Relaxed point defects in ScIr7 (Fm-3m)

Each is one defect in a periodic cell, named by the atoms that it adds and removes. Nearby atoms may have rearranged, and its site needn't be the most stable one. Unless it was free, the lattice is the bulk crystal's, which may come from another functional.

Cu in place of one Sc atom (CuIr42Sc5), relaxed in r2SCAN:
48
Lattice="7.7479 3.8739 -3.8739 3.8739 -7.7479 -3.8739 -7.7479 3.8739 -3.8739" pbc="T T T"
Ir 0.005 -1.934 -9.682
Ir 3.878 -1.901 -9.717
Ir 1.973 0.001 -9.715
Sc 0.005 -0.013 -7.762
Cu -3.869 -3.871 -7.746
Ir 0.008 -3.874 -7.744
Sc 3.879 -3.871 -7.746
Ir 7.75 -3.869 -7.749
Ir -1.962 -1.966 -7.747
Ir 1.949 -1.938 -7.747
Ir 5.811 -1.934 -7.745
Ir 3.882 0.006 -7.743
Ir -1.932 1.939 -7.746
Ir 1.942 1.934 -7.748
Ir 0.007 3.874 -7.749
Ir 0.005 -5.808 -5.809
Ir 3.881 -5.842 -5.775
Ir -1.961 -3.872 -5.837
Ir 1.947 -3.87 -5.809
Ir 5.81 -3.872 -5.813
Ir -3.869 -1.961 -5.837
Ir 0.007 -1.934 -5.815
Ir 3.879 -1.925 -5.8
Ir 7.752 -1.94 -5.809
Ir -5.806 0.003 -5.809
Ir -1.931 0 -5.815
Ir 1.942 0.003 -5.809
Ir 5.816 0.005 -5.804
Ir -3.868 1.946 -5.808
Ir 0.005 1.931 -5.818
Ir 3.878 1.94 -5.803
Ir -1.925 3.877 -5.804
Ir 1.937 3.876 -5.809
Ir 1.97 -5.836 -3.873
Sc 0.005 -3.871 -3.873
Ir 3.877 -3.868 -3.87
Ir -1.932 -1.934 -3.872
Ir 1.943 -1.928 -3.869
Sc -3.869 0.003 -3.872
Ir 0.004 0 -3.875
Sc 3.879 0.019 -3.856
Ir -1.927 1.94 -3.873
Ir 1.936 1.945 -3.872
Ir -5.835 1.967 -3.871
Ir 5.847 1.973 -3.87
Ir 0.005 -1.907 -1.908
Ir -1.903 0.004 -1.908
Ir 1.912 0.005 -1.903

Cu in place of one Ir atom (CuIr41Sc6), relaxed in r2SCAN:
48
Lattice="7.7479 3.8739 -3.8739 3.8739 -7.7479 -3.8739 -7.7479 3.8739 -3.8739" pbc="T T T"
Ir 0.006 -1.929 -9.678
Ir 3.877 -1.933 -9.68
Ir 1.941 0.011 -9.669
Ir 1.941 1.926 -7.755
Ir -1.931 -1.923 -7.738
Ir 1.94 -1.932 -7.747
Ir 5.823 -1.933 -7.747
Sc 0.004 0.002 -7.746
Ir 3.878 -0.014 -7.729
Ir -1.929 1.939 -7.745
Ir 0.017 3.886 -7.741
Ir 0.005 -5.799 -5.8
Ir 3.881 -5.804 -5.806
Ir -1.928 -3.864 -5.797
Ir 1.936 -3.873 -5.809
Ir 5.819 -3.871 -5.808
Cu -3.869 -1.933 -5.81
Ir -0.006 -1.934 -5.809
Ir 3.879 -1.934 -5.809
Ir 7.765 -1.933 -5.809
Ir -1.931 -0.004 -5.82
Ir 1.939 0.004 -5.811
Ir 5.823 0.004 -5.81
Ir -3.866 1.937 -5.812
Ir 0.005 1.934 -5.815
Ir 3.877 1.938 -5.81
Ir -1.932 3.877 -5.809
Ir 1.932 3.874 -5.808
Ir 1.938 -5.796 -3.865
Sc 0.005 -3.871 -3.872
Ir 3.881 -3.854 -3.889
Ir -1.928 -1.946 -3.879
Ir 1.936 -1.934 -3.87
Sc -3.869 0.005 -3.87
Ir -0.006 0.006 -3.865
Sc 3.879 0.005 -3.87
Ir -5.805 1.94 -3.872
Ir -1.921 1.94 -3.875
Ir 1.942 1.94 -3.872
Ir 5.805 1.938 -3.869
Sc -7.743 3.874 -3.875
Ir -3.88 3.871 -3.875
Sc 0.005 3.874 -3.874
Ir 3.891 3.872 -3.88
Ir 1.938 -3.878 -1.947
Ir 0.005 -1.944 -1.945
Ir -1.932 0.003 -1.936
Ir 1.953 0.006 -1.936
